Relaxed structures: Ni6AlTe2

One point defect at a time was put into Ni6AlTe2: Al vacancy; Al interstitial. The perfect cell has 36 atoms. Its lattice was held, and the atoms relaxed.

A neutral Al vacancy in Ni6AlTe2 (Cm), 36-atom cell, relaxed in r2SCAN:
35
Lattice="7.4019 0 0 0 7.4019 0 -1.8505 -1.8505 9.4123" pbc="T T T"
Ni 3.742 3.742 0.004
Ni 7.362 3.741 0
Ni 3.741 7.362 0
Ni 1.852 0.068 1.539
Ni 0.068 1.852 1.539
Ni 3.634 1.852 1.541
Ni 1.852 3.634 1.541
Ni 5.55 0.008 1.658
Ni 5.551 3.692 1.66
Ni 0.008 5.55 1.658
Ni 3.692 5.551 1.66
Te 0.027 0.027 3.243
Te 3.676 0.026 3.251
Te 0.026 3.676 3.251
Te 3.676 3.676 3.255
Ni 0.004 0.004 5.827
Ni 3.693 0.006 5.81
Ni 0.006 3.693 5.81
Ni 3.693 3.693 5.795
Te 5.572 1.828 6.044
Te 1.828 5.572 6.044
Te 5.571 5.571 6.025
Te 1.828 1.828 6.06
Ni 5.564 3.704 7.74
Ni 3.704 5.564 7.74
Ni 3.704 1.841 7.752
Ni 1.841 3.704 7.752
Ni 1.772 -0.002 7.896
Ni 5.628 -0.003 7.884
Ni -0.002 1.772 7.896
Ni -0.003 5.628 7.884
Al 3.703 -0.001 9.407
Al -0.001 3.703 9.407
Al 3.703 3.703 9.404
Ni 5.512 5.512 9.411

A neutral Al vacancy in Ni6AlTe2 (Cm), 36-atom cell, relaxed in PBEsol:
35
Lattice="7.3535 0 0 0 7.3535 0 -1.8384 -1.8384 9.3438" pbc="T T T"
Ni 3.714 3.714 0.001
Al 5.518 5.518 0
Ni 1.84 0.07 1.551
Ni 0.07 1.84 1.551
Ni 3.607 1.839 1.551
Ni 1.839 3.607 1.551
Ni 5.514 0.011 1.673
Ni 5.516 3.665 1.673
Ni 0.011 5.514 1.673
Ni 3.665 5.516 1.673
Te 0.029 0.029 3.26
Te 3.649 0.029 3.268
Te 0.029 3.649 3.268
Te 3.649 3.649 3.265
Ni 0.003 0.003 5.81
Ni 3.671 0.004 5.804
Ni 0.004 3.671 5.804
Ni 3.67 3.67 5.772
Te 5.532 1.819 5.947
Te 1.819 5.532 5.947
Te 5.532 5.532 5.927
Te 1.819 1.819 5.963
Ni 3.679 1.834 7.671
Ni 1.834 3.679 7.671
Ni 5.522 3.68 7.659
Ni 3.68 5.522 7.659
Ni 1.765 -0.002 7.802
Ni 5.586 -0.003 7.79
Ni -0.002 1.765 7.802
Ni -0.003 5.586 7.79
Al 3.678 -0.001 9.338
Ni 5.478 1.875 9.339
Al -0.001 3.678 9.338
Ni 1.875 5.478 9.339
Ni 5.479 5.479 9.339
